Relaxed structures: Fm-3m CaF2(110) on C2/c BiO2(100)

3 cells of CaF2(110) on 2 of BiO2(100), with [001] along [010]; the film is strained by −3.4% and −4.8% in the plane and +3.6% along its normal. The learned potential PET-MAD placed the film on the substrate, for up to three pairs of terminations. DFT then relaxed up to 6 Å on each side of the interface, with the rest of the substrate held and the rest of the film rigid, and the same atoms of each slab alone.

The interface (32 Bi, 30 Ca, 60 F and 64 O atoms), relaxed in r2SCAN+rVV10:
186
Lattice="5.1653 0 0 0 11.1246 0 0 0 56" pbc="T T F"
Bi 3.697 1.939 6.939
Bi 3.697 7.501 6.939
O 4.634 3.796 7.408
O 4.634 9.358 7.408
O 0.402 1.126 7.47
O 0.402 6.689 7.47
O 2.357 3.048 8.434
O 2.357 8.61 8.434
O 3.01 0.514 8.552
O 3.01 6.077 8.552
Bi 1.235 1.476 9.314
Bi 3.931 4.289 9.264
Bi 1.235 7.038 9.314
Bi 3.931 9.851 9.264
O 4.843 2.612 10.199
O 0.382 5.327 10.154
O 4.843 8.174 10.199
O 0.382 10.889 10.154
O 2.124 1.957 11.127
O 3.03 4.745 11.072
O 2.124 7.52 11.127
O 3.03 10.307 11.072
Bi 3.802 1.066 12.207
Bi 1.363 3.847 12.207
Bi 3.802 6.628 12.207
Bi 1.363 9.41 12.207
O 2.144 0.163 13.303
O 3.021 2.945 13.303
O 2.144 5.726 13.303
O 3.021 8.507 13.303
O 0.334 2.335 14.277
O 4.831 5.116 14.277
O 0.334 7.897 14.277
O 4.831 10.678 14.277
Bi 1.291 0.657 15.136
Bi 3.874 3.438 15.136
Bi 1.291 6.219 15.136
Bi 3.874 9 15.136
O 2.917 1.76 15.996
O 2.249 4.541 15.996
O 2.917 7.322 15.996
O 2.249 10.103 15.996
O 0.438 1.15 16.97
O 4.727 3.931 16.97
O 0.438 6.712 16.97
O 4.727 9.493 16.97
Bi 3.946 0.247 18.066
Bi 1.22 3.028 18.066
Bi 3.946 5.809 18.066
Bi 1.22 8.591 18.066
O 4.727 2.126 19.162
O 0.438 4.907 19.162
O 4.727 7.688 19.162
O 0.438 10.469 19.162
O 2.249 1.516 20.135
O 2.917 4.297 20.135
O 2.249 7.078 20.135
O 2.917 9.859 20.135
Bi 3.874 2.619 20.995
Bi 1.291 5.4 20.995
Bi 3.874 8.181 20.995
Bi 1.291 10.962 20.995
O 4.831 0.941 21.855
O 0.334 3.722 21.855
O 4.831 6.503 21.855
O 0.334 9.284 21.855
O 2.144 0.331 22.828
O 3.021 3.112 22.828
O 2.144 5.893 22.828
O 3.021 8.675 22.828
Bi 1.363 2.209 23.924
Bi 3.802 4.991 23.924
Bi 1.363 7.772 23.924
Bi 3.802 10.553 23.924
O 2.072 4.147 24.949
O 3.081 1.318 24.955
O 3.042 6.896 25.025
O 2.125 9.655 25.078
O 4.754 3.491 25.901
O 0.355 0.645 25.995
O 0.301 6.259 25.995
O 4.772 9.075 26.126
Bi 3.939 1.778 26.787
Bi 1.201 4.536 26.778
Bi 3.891 7.36 26.887
Bi 1.264 10.089 26.949
O 2.109 2.73 27.318
O 2.791 5.706 27.638
O 2.864 0.174 27.679
O 2.137 8.305 27.657
O 4.638 2.23 28.674
O 0.584 4.803 28.712
O 4.692 7.452 28.813
O 0.515 10.723 28.799
Bi 1.496 1.498 29.106
Bi 1.5 6.665 29.253
Ca 4.323 3.517 30.996
F 2.944 5.306 31.032
F 2.943 9.056 31.129
Ca 4.358 10.755 31.072
F 0.419 1.589 31.223
F 3.051 1.562 31.168
F 0.378 5.457 31.226
F 0.418 8.918 31.247
Ca 4.185 7.245 31.293
F 3.061 3.491 33.047
Ca 1.762 1.606 33.123
F 0.404 3.461 33.053
Ca 1.694 5.302 33.127
Ca 1.702 9.043 33.119
F 0.412 10.889 33.102
F 3.064 10.863 33.115
F 0.363 7.169 33.205
F 2.977 7.158 33.162
F 0.47 1.618 35.09
F 2.995 1.621 35.094
Ca 4.309 3.462 35.075
F 0.455 5.3 35.109
F 2.982 5.304 35.099
Ca 4.297 7.173 35.132
F 0.453 9.038 35.118
F 2.986 9.028 35.108
Ca 4.309 10.882 35.089
Ca 1.722 1.61 37.081
F 0.402 3.463 37.081
F 3.041 3.464 37.081
Ca 1.722 5.318 37.081
F 0.402 7.172 37.081
F 3.041 7.172 37.081
Ca 1.722 9.027 37.081
F 0.402 10.88 37.081
F 3.041 10.881 37.081
F 0.458 1.61 39.068
F 2.985 1.609 39.069
Ca 4.304 3.464 39.069
F 0.458 5.318 39.068
F 2.985 5.317 39.069
Ca 4.304 7.172 39.069
F 0.458 9.027 39.068
F 2.985 9.026 39.069
Ca 4.304 10.881 39.069
Ca 1.722 1.61 41.056
F 0.402 3.463 41.056
F 3.041 3.464 41.056
Ca 1.722 5.318 41.056
F 0.402 7.172 41.056
F 3.041 7.172 41.056
Ca 1.722 9.027 41.056
F 0.402 10.88 41.056
F 3.041 10.881 41.056
F 0.458 1.61 43.043
F 2.985 1.609 43.044
Ca 4.304 3.464 43.044
F 0.458 5.318 43.043
F 2.985 5.317 43.044
Ca 4.304 7.172 43.044
F 0.458 9.027 43.043
F 2.985 9.026 43.044
Ca 4.304 10.881 43.044
Ca 1.722 1.609 45.013
F 0.4 3.462 45.039
F 3.046 3.462 45.039
Ca 1.722 5.317 45.013
F 0.4 7.17 45.039
F 3.046 7.17 45.039
Ca 1.722 9.025 45.013
F 0.4 10.879 45.039
F 3.046 10.879 45.039
F 0.454 1.607 46.999
F 2.988 1.607 46.997
F 0.454 5.315 46.999
F 2.988 5.315 46.997
F 0.454 9.023 46.999
F 2.988 9.024 46.997
Ca 4.304 3.461 47.087
Ca 4.304 7.169 47.087
Ca 4.304 10.878 47.087
Ca 1.722 1.606 48.856
Ca 1.722 5.314 48.856
Ca 1.722 9.022 48.856
F 0.445 3.46 49.037
F 3 3.461 49.032
F 0.445 7.168 49.037
F 3 7.169 49.032
F 0.445 10.876 49.037
F 3 10.877 49.032

The strained slab of Fm-3m CaF2(110) alone (30 Ca and 60 F atoms), relaxed in r2SCAN+rVV10:
90
Lattice="5.1653 0 0 0 11.1246 0 0 0 32" pbc="T T F"
F 0.417 1.617 7.051
F 3.024 1.617 7.05
F 0.417 5.326 7.051
F 3.024 5.326 7.05
F 0.417 9.034 7.051
F 3.024 9.034 7.05
Ca 4.303 3.472 7.21
Ca 4.303 7.18 7.21
Ca 4.303 10.888 7.21
Ca 1.72 1.618 8.989
Ca 1.72 5.326 8.989
Ca 1.72 9.034 8.989
F 0.405 3.472 9.073
F 3.035 3.472 9.073
F 0.405 7.18 9.073
F 3.035 7.18 9.073
F 0.405 10.888 9.073
F 3.035 10.888 9.073
F 0.458 1.619 11.028
F 2.982 1.619 11.028
F 0.458 5.327 11.028
F 2.982 5.327 11.028
F 0.458 9.035 11.028
F 2.982 9.035 11.028
Ca 4.303 3.473 11.056
Ca 4.303 7.181 11.056
Ca 4.303 10.889 11.056
Ca 1.72 1.62 13.018
F 0.4 3.473 13.018
F 3.039 3.474 13.018
Ca 1.72 5.328 13.018
F 0.4 7.181 13.018
F 3.039 7.182 13.018
Ca 1.72 9.036 13.018
F 0.4 10.889 13.018
F 3.039 10.89 13.018
F 0.456 1.619 15.005
F 2.983 1.619 15.005
Ca 4.302 3.474 15.006
F 0.456 5.328 15.005
F 2.983 5.327 15.005
Ca 4.302 7.182 15.006
F 0.456 9.036 15.005
F 2.983 9.035 15.005
Ca 4.302 10.89 15.006
Ca 1.72 1.62 16.993
F 0.4 3.473 16.993
F 3.039 3.474 16.993
Ca 1.72 5.328 16.993
F 0.4 7.181 16.993
F 3.039 7.182 16.993
Ca 1.72 9.036 16.993
F 0.4 10.889 16.993
F 3.039 10.89 16.993
F 0.456 1.619 18.98
F 2.983 1.619 18.98
Ca 4.302 3.474 18.981
F 0.456 5.328 18.98
F 2.983 5.327 18.98
Ca 4.302 7.182 18.981
F 0.456 9.036 18.98
F 2.983 9.035 18.98
Ca 4.302 10.89 18.981
Ca 1.721 1.618 20.95
F 0.398 3.472 20.976
F 3.044 3.472 20.976
Ca 1.721 5.326 20.95
F 0.398 7.18 20.976
F 3.044 7.18 20.976
Ca 1.721 9.035 20.95
F 0.398 10.888 20.976
F 3.044 10.888 20.976
F 0.452 1.616 22.936
F 2.986 1.617 22.933
F 0.452 5.325 22.936
F 2.986 5.325 22.933
F 0.452 9.033 22.936
F 2.986 9.033 22.933
Ca 4.302 3.471 23.024
Ca 4.302 7.179 23.024
Ca 4.302 10.887 23.024
Ca 1.72 1.616 24.793
Ca 1.72 5.324 24.793
Ca 1.72 9.032 24.793
F 0.443 3.469 24.974
F 2.998 3.47 24.969
F 0.443 7.177 24.974
F 2.998 7.178 24.969
F 0.443 10.886 24.974
F 2.998 10.887 24.969
